Relaxed surfaces of Hg3Zn3Se4S2 (C2)

Miller indices refer to the conventional cell with roughly a = 5.6 Å, b = 5.7 Å, c = 17.8 Å, beta = 90.5°. A slab's termination, or an adsorbate's site, needn't be the most stable one. Unless it was free, the lattice is the bulk crystal's, which may come from another functional.

A (001) slab (6 Hg, 4 S, 8 Se and 6 Zn atoms), relaxed in r2SCAN+rVV10:
24
Lattice="5.5981 0 0 0 5.7314 0 0 0 31.918" pbc="T T F"
Hg 5.519 4.91 8.37
Se 1.625 0.905 8.588
Se 3.81 3.189 8.591
Hg 5.522 2.043 10.329
Hg 2.717 4.912 10.357
Se 4.134 0.61 12.07
Se 1.294 3.493 12.071
Zn 2.714 2.052 13.434
Zn 5.513 4.918 13.477
S 1.324 0.624 14.709
S 4.106 3.478 14.71
Zn 5.513 2.051 15.957
Zn 2.716 4.917 15.961
S 4.122 0.613 17.208
S 1.307 3.49 17.209
Zn 2.716 2.052 18.441
Zn 5.515 4.918 18.484
Se 1.336 0.627 19.847
Se 4.095 3.475 19.848
Hg 5.512 2.046 21.561
Hg 2.707 4.909 21.589
Se 4.418 0.323 23.327
Se 1.005 3.77 23.33
Hg 2.71 2.044 23.548

A (001) slab (3 Hg, 2 S, 4 Se and 3 Zn atoms), relaxed in r2SCAN+rVV10 with the first 6 atoms held:
12
Lattice="4.0059 0 0 -0.0943 4.0048 0 0 0 30.2669" pbc="T T F"
Se 2.384 3.233 12.07
Zn 0.366 3.414 13.457
S 0.464 1.397 14.711
Zn 2.468 1.384 15.959
S 2.408 3.387 17.207
Zn 0.389 3.438 18.461
Se 2.388 1.821 7.934
Hg 0.349 3.767 8.075
Hg 2.465 1.061 10.337
Se 0.452 1.429 19.818
Hg 2.456 1.403 21.628
Se 2.401 3.41 23.248
